Computed properties of Sc2Pt7RhIn6 (Pm)

This crystal was derived from ScRh4Ga3 (R-3m; itself a constructed crystal) by replacing Ga by In, then replacing 87.5% of the Rh by Pt in an ordered pattern.

Structure relaxed by r2SCAN in a DFT program. Relaxed separately: the hybrid HSE06 and PBEsol.

Computing times, on virtual CPUs of a shared AMD EPYC server
Method | k-points | One run
r2SCAN | 11×7×7 | 7.6 min on 8 CPUs
PBEsol | 11×7×7 | 6.1 min on 4 CPUs
HSEsol | 10×7×7 | 4.7 min on 16 CPUs
HSE06 | 10×7×7 | 4.1 min on 16 CPUs
PBEsol+DMFT (w2dynamics) | 8×4×4 | not given
One run is the wall time to compute the 16-atom cell from scratch, at fixed geometry with those k-points, plus any analysis of its bands, orbitals and charges, which differs between methods. DMFT's k-points and times are for primitive cells, which can have fewer atoms, and one run covers its bands and all the iterations of its loop.

HSE06 tends to make a metal's bands too wide and its moments too large, so a GGA is often nearer to measurement. The density of states is a broadened average over interpolated bands, and can be 20% or more from the value at the Fermi level itself. The k-mesh alone changes the proportions of a cell here by 19.9%, so axial ratios and single lattice constants are uncertain by about that much.

The crystal is monoclinic (Pm). Its primitive cell in extended XYZ format, in Å:
16
Lattice="4.0043 0 2.3119 -1.3271 -7.551 2.2986 4.013 -0.0225 -6.9508" pbc="T T T"
Sc 4.001 -0.041 -6.931
Sc 4.048 -0.013 -2.387
In 5.327 -3.915 -4.602
In 1.33 -3.675 -2.303
In 2.668 -1.795 -4.62
In 2.686 -1.909 -0.029
In -0.01 -5.693 0.017
In 4.045 -5.785 -2.383
Pt 2.613 -4.682 -4.526
Pt 2.714 -4.706 -0.078
Pt -0.053 -2.87 0.092
Pt 1.379 -6.739 2.235
Pt 1.347 -6.424 -2.333
Pt 5.369 -1.149 -4.676
Pt 1.36 -0.911 -2.355
Rh 4.021 -2.754 -2.34

Method | Formation energy (eV/atom) | Volume per atom (Å³) | Density of states within 0.4 eV of E_F (states/eV per atom)
r2SCAN | −0.741 | 17.53 | 0.38
HSE06 | −0.837 | 17.51 | 0.30
PBEsol | −0.651 | 17.21 | 0.43

It has no band gap in r2SCAN. It has none in HSEsol or HSE06 either. Dynamical mean-field theory (PBEsol+DMFT in w2dynamics; U = 4.5 eV and J = 0.67 eV on Rh d) describes the paramagnet at 600 K. Such results depend on U and J. The paramagnet is a Fermi liquid. It has a mass enhancement of 1.0 and no large unscreened d moment.

At 0 K, the machine-learned potential PET-OMat-S finds a vibration that is very soft or unstable.